Relaxed structures: F-43m ZnTe(100) on I4/mmm Ba3In2O6(001)

2 cells of ZnTe(100) on 2 of Ba3In2O6(001), with [001] along [1-10]; the film is strained by −2.6% and −2.6% in the plane and +2.9% along its normal. The learned potential PET-MAD placed the film on the substrate, for up to three pairs of terminations. DFT then relaxed up to 6 Å on each side of the interface, with the rest of the substrate held and the rest of the film rigid, and the same atoms of each slab alone.

The interface (18 Ba, 12 In, 36 O, 12 Te and 12 Zn atoms), relaxed in r2SCAN+rVV10:
90
Lattice="4.1927 4.1927 0 -4.1927 4.1927 0 0 0 64" pbc="T T F"
O -2.101 2.101 7.619
O 2.092 2.101 7.619
Ba 0.002 4.19 7.94
Ba 0.002 8.383 7.94
In -2.096 2.098 9.678
In 2.096 2.098 9.678
O -0.001 2.096 10.076
O -2.097 4.193 10.079
O 2.096 4.193 10.079
O -0.001 6.288 10.076
Ba -0.001 4.191 11.887
Ba 4.192 4.191 11.887
O 0 2.096 13.701
O -2.096 4.193 13.701
O 2.096 4.193 13.701
O 0 6.289 13.701
In -2.096 2.096 14.095
In 2.096 2.096 14.095
Ba 0 0 15.839
Ba 0 4.193 15.839
O -2.096 2.096 16.177
O 2.096 2.096 16.177
O 0 0 18.385
O 0 4.193 18.385
Ba -2.096 2.096 18.723
Ba 2.096 2.096 18.723
In 0 0 20.467
In 0 4.193 20.467
O 0 2.096 20.861
O -2.096 4.193 20.861
O 2.096 4.193 20.861
O 0 6.289 20.861
Ba -2.096 2.096 22.667
Ba 2.096 2.096 22.667
O 0 2.096 24.473
O -2.096 4.193 24.473
O 2.096 4.193 24.473
O 0 6.289 24.473
In 0 0 24.867
In 0 4.193 24.867
Ba -2.096 2.096 26.612
Ba 2.096 2.096 26.612
O 0 0 26.949
O 0 4.193 26.949
O -2.096 2.096 29.157
O 2.096 2.096 29.157
Ba 0 0 29.495
Ba 0 4.193 29.495
In -2.096 2.096 31.239
In 2.096 2.096 31.239
O 0 2.096 31.634
O -2.096 4.193 31.634
O 2.096 4.193 31.634
O 0 6.289 31.634
Ba 0.001 4.198 33.437
Ba 0.001 8.38 33.436
O 0.019 2.096 35.124
O -2.097 4.202 35.247
O 2.096 4.183 35.247
O -0.009 6.289 35.355
In -2.089 2.096 35.613
In 2.074 2.096 35.591
Ba -0.103 4.146 37.435
Ba 4.09 4.238 37.437
O -1.706 2.096 37.602
O 2.05 2.097 37.705
Zn 1.914 2.096 39.629
Te -2.397 3.965 40.601
Te 1.796 4.42 40.602
Zn -0.29 4.179 42.202
Zn 3.902 4.204 42.202
Te -0.302 2.095 43.769
Te -0.317 6.288 43.755
Zn 1.787 2.095 45.32
Zn 1.787 6.288 45.32
Te -2.406 4.192 46.885
Te 1.787 4.192 46.885
Zn -0.309 4.192 48.45
Zn 3.883 4.192 48.45
Te -0.309 2.095 50.015
Te -0.309 6.288 50.015
Zn 1.787 2.095 51.58
Zn 1.787 6.288 51.58
Te -2.408 4.177 53.148
Te 1.783 4.205 53.148
Zn -0.312 4.188 54.727
Zn 3.881 4.191 54.724
Te 0.005 2.091 56.358
Te -0.639 6.287 56.352
Zn 1.777 6.293 56.408

The strained slab of F-43m ZnTe(100) alone (12 Te and 12 Zn atoms), relaxed in r2SCAN+rVV10:
24
Lattice="4.1927 4.1927 0 -4.1927 4.1927 0 0 0 30.24" pbc="T T F"
Zn 1.785 2.095 7.162
Te -2.402 3.872 7.215
Te 1.787 4.514 7.218
Zn -0.308 4.192 8.846
Zn 3.884 4.189 8.842
Te -0.295 2.094 10.427
Te -0.328 6.287 10.428
Zn 1.785 2.093 11.99
Zn 1.785 6.285 11.99
Te -2.408 4.189 13.555
Te 1.785 4.189 13.555
Zn -0.312 4.189 15.12
Zn 3.881 4.189 15.12
Te -0.312 2.093 16.685
Te -0.312 6.285 16.685
Zn 1.785 2.093 18.25
Zn 1.785 6.285 18.25
Te -2.41 4.175 19.819
Te 1.781 4.202 19.818
Zn -0.314 4.186 21.397
Zn 3.878 4.189 21.394
Te 0.002 2.089 23.028
Te -0.641 6.285 23.022
Zn 1.775 6.291 23.078

The interface (18 Ba, 12 In, 36 O, 12 Te and 12 Zn atoms), relaxed in r2SCAN+rVV10:
90
Lattice="4.1927 4.1927 0 -4.1927 4.1927 0 0 0 67.2" pbc="T T F"
O -2.101 2.101 7.636
O 2.092 2.101 7.636
Ba 0.002 4.19 7.957
Ba 0.002 8.383 7.957
In -2.096 2.098 9.695
In 2.096 2.098 9.695
O -0.001 2.096 10.092
O -2.097 4.193 10.095
O 2.096 4.193 10.095
O -0.001 6.288 10.092
Ba -0.001 4.191 11.904
Ba 4.192 4.191 11.904
O 0 2.096 13.717
O -2.096 4.193 13.717
O 2.096 4.193 13.717
O 0 6.289 13.717
In -2.096 2.096 14.111
In 2.096 2.096 14.111
Ba 0 0 15.856
Ba 0 4.193 15.856
O -2.096 2.096 16.193
O 2.096 2.096 16.193
O 0 0 18.401
O 0 4.193 18.401
Ba -2.096 2.096 18.739
Ba 2.096 2.096 18.739
In 0 0 20.484
In 0 4.193 20.484
O 0 2.096 20.878
O -2.096 4.193 20.878
O 2.096 4.193 20.878
O 0 6.289 20.878
Ba -2.096 2.096 22.684
Ba 2.096 2.096 22.684
O 0 2.096 24.49
O -2.096 4.193 24.49
O 2.096 4.193 24.49
O 0 6.289 24.49
In 0 0 24.884
In 0 4.193 24.884
Ba -2.096 2.096 26.628
Ba 2.096 2.096 26.628
O 0 0 26.966
O 0 4.193 26.966
O -2.096 2.096 29.174
O 2.096 2.096 29.174
Ba 0 0 29.512
Ba 0 4.193 29.512
In -2.096 2.096 31.256
In 2.096 2.096 31.256
O 0 2.096 31.65
O -2.096 4.193 31.65
O 2.096 4.193 31.65
O 0 6.289 31.65
Ba 0.002 0.003 33.45
Ba 0.002 4.19 33.45
O 0.006 6.289 35.164
O -2.091 4.192 35.267
O 2.102 4.193 35.266
O 0.002 2.096 35.361
In 2.095 6.289 35.619
In -2.089 6.289 35.659
Ba -0.004 4.294 37.417
Ba -0.005 8.283 37.418
O -1.828 6.291 37.696
O 1.842 6.287 37.675
Te -1.33 2.095 40.139
Zn 0.202 2.095 42.172
Zn 1.525 6.287 42.255
Te -3.229 4.221 43.638
Te 0.964 4.161 43.639
Zn -1.128 4.216 45.217
Zn 3.065 4.165 45.217
Te -1.136 2.094 46.778
Te -1.136 6.287 46.778
Zn 0.961 2.094 48.343
Zn 0.961 6.287 48.343
Te -3.232 4.191 49.908
Te 0.961 4.191 49.908
Zn -1.136 4.191 51.474
Zn 3.057 4.191 51.474
Te -1.136 2.094 53.039
Te -1.136 6.287 53.039
Zn 0.942 2.096 54.596
Zn 0.982 6.285 54.597
Te -3.237 4.189 56.172
Te 0.962 4.191 56.18
Zn 3.06 3.635 57.632
Zn -1.14 4.735 57.626
Te -1.146 6.276 59.575

The strained slab of F-43m ZnTe(100) alone (12 Te and 12 Zn atoms), relaxed in r2SCAN+rVV10:
24
Lattice="4.1927 4.1927 0 -4.1927 4.1927 0 0 0 33.6" pbc="T T F"
Te -1.129 2.079 7.115
Zn 0.408 2.096 9.065
Zn 1.526 6.288 9.063
Te -3.225 4.19 10.533
Te 0.966 4.191 10.534
Zn -1.13 4.205 12.112
Zn 3.063 4.164 12.11
Te -1.131 2.089 13.671
Te -1.131 6.281 13.671
Zn 0.965 2.089 15.236
Zn 0.965 6.281 15.236
Te -3.227 4.185 16.801
Te 0.965 4.185 16.801
Zn -1.131 4.185 18.366
Zn 3.062 4.185 18.366
Te -1.131 2.089 19.931
Te -1.131 6.281 19.931
Zn 0.946 2.091 21.489
Zn 0.986 6.28 21.489
Te -3.233 4.183 23.064
Te 0.966 4.185 23.072
Zn 3.064 3.63 24.525
Zn -1.135 4.729 24.519
Te -1.142 6.271 26.467
